Relaxed surfaces of DyNiGe2 (Cmcm)

Miller indices refer to the conventional cell with roughly a = 4.1 Å, b = 16.6 Å, c = 4.1 Å. A slab's termination, or an adsorbate's site, needn't be the most stable one. Unless it was free, the lattice is the bulk crystal's, which may come from another functional.

A (001) slab (6 Dy, 12 Ge and 6 Ni atoms), relaxed in RPBE:
24
Lattice="4.133 0 0 -2.0665 8.4326 0 0 0 25.9188" pbc="T T F"
Ge 2.066 4.152 7.52
Ge 0 7.821 7.629
Ni 0 5.425 7.752
Dy -0.001 1.856 7.913
Dy 2.067 6.603 9.73
Ge 2.065 0.661 9.809
Ni 2.067 3.006 9.818
Ge 0 4.23 9.775
Dy 0 1.846 11.925
Ge 2.066 4.185 11.922
Ni 0 5.417 11.867
Ge 0.001 7.725 11.925
Ge 2.066 0.708 13.994
Ge 0 4.247 13.997
Dy 2.067 6.587 13.994
Ni 2.067 3.015 14.052
Ge 2.066 4.203 16.144
Ni -0.001 5.427 16.101
Ge 0.001 7.772 16.11
Dy 0 1.829 16.189
Dy 2.067 6.577 18.006
Ni 2.067 3.008 18.167
Ge 2.066 0.612 18.29
Ge 0 4.281 18.398

A (001) slab with S added as an adsorbate (12 Dy, 24 Ge, 12 Ni and 1 S atoms), relaxed in RPBE with the first 24 atoms held:
49
Lattice="8.2661 0 0 -2.0665 8.4326 0 0 0 25.9188" pbc="T T F"
Ge 2.066 4.152 6.27
Ge 6.199 4.152 6.27
Ge 0 7.821 6.379
Ge 4.133 7.821 6.379
Ni 0 5.425 6.502
Ni 4.133 5.425 6.502
Dy 0 1.856 6.663
Dy 4.133 1.856 6.663
Ge 0 4.23 8.525
Ge 4.133 4.23 8.525
Dy 2.067 6.603 8.48
Dy 6.2 6.603 8.48
Ge 2.065 0.661 8.559
Ge 6.198 0.661 8.559
Ni 2.067 3.006 8.568
Ni 6.2 3.006 8.568
Ni 0 5.417 10.617
Ni 4.133 5.417 10.617
Dy 0 1.846 10.675
Dy 4.133 1.846 10.675
Ge 2.066 4.185 10.672
Ge 6.199 4.185 10.672
Ge 0.001 7.725 10.675
Ge 4.134 7.725 10.675
Ge 6.188 0.71 12.742
Ge 4.135 4.241 12.732
Dy 2.075 6.597 12.746
Dy 6.198 6.6 12.745
Ge 2.078 0.708 12.763
Ni 2.064 3.015 12.797
Ni 6.208 3.02 12.799
Ge 0.003 4.271 12.763
Ni 4.141 5.429 14.814
Dy -0.041 1.819 14.858
Dy 4.166 1.862 14.922
Ge 2.068 4.211 14.875
Ge 6.197 4.212 14.89
Ni -0.006 5.426 14.892
Ge 0.043 7.763 14.852
Ge 4.111 7.772 14.855
Dy 2.041 6.58 16.839
Dy 6.241 6.617 16.833
Ni 6.156 2.995 16.915
Ge 6.286 0.615 17.023
Ge 1.888 0.823 16.967
Ni 2.135 3.14 16.959
Ge -0.024 4.155 17.084
Ge 4.181 4.353 17.15
S 0.033 7.512 18.468

A (001) slab with S added as an adsorbate (12 Dy, 24 Ge, 12 Ni and 1 S atoms), relaxed in RPBE with the first 24 atoms held:
49
Lattice="8.2661 0 0 -2.0665 8.4326 0 0 0 25.9188" pbc="T T F"
Ge 2.066 4.152 6.27
Ge 6.199 4.152 6.27
Ge 0 7.821 6.379
Ge 4.133 7.821 6.379
Ni 0 5.425 6.502
Ni 4.133 5.425 6.502
Dy 0 1.856 6.663
Dy 4.133 1.856 6.663
Ge 0 4.23 8.525
Ge 4.133 4.23 8.525
Dy 2.067 6.603 8.48
Dy 6.2 6.603 8.48
Ge 2.065 0.661 8.559
Ge 6.198 0.661 8.559
Ni 2.067 3.006 8.568
Ni 6.2 3.006 8.568
Ni 0 5.417 10.617
Ni 4.133 5.417 10.617
Dy 0 1.846 10.675
Dy 4.133 1.846 10.675
Ge 2.066 4.185 10.672
Ge 6.199 4.185 10.672
Ge 0.001 7.725 10.675
Ge 4.134 7.725 10.675
Ge 2.07 0.696 12.749
Ge 6.199 0.702 12.749
Ge 4.139 4.247 12.748
Dy 2.065 6.588 12.745
Ni 2.076 3.004 12.782
Ni 6.201 3.012 12.798
Ge 0.003 4.243 12.753
Dy 6.203 6.582 12.756
Ni 4.136 5.424 14.849
Dy -0.01 1.812 14.931
Dy 4.141 1.818 14.909
Ge 2.071 4.219 14.865
Ge 6.191 4.209 14.909
Ni -0.006 5.395 14.883
Ge 0.007 7.757 14.882
Ge 4.127 7.751 14.861
Ni 6.157 2.951 16.895
Ni 2.112 3.052 16.867
Dy 1.999 6.565 16.886
Dy 6.271 6.587 16.879
Ge 6.189 0.571 17.031
Ge 2.076 0.702 16.978
Ge 4.157 4.29 17.108
Ge -0.017 4.034 17.265
S -0.006 5.941 18.644
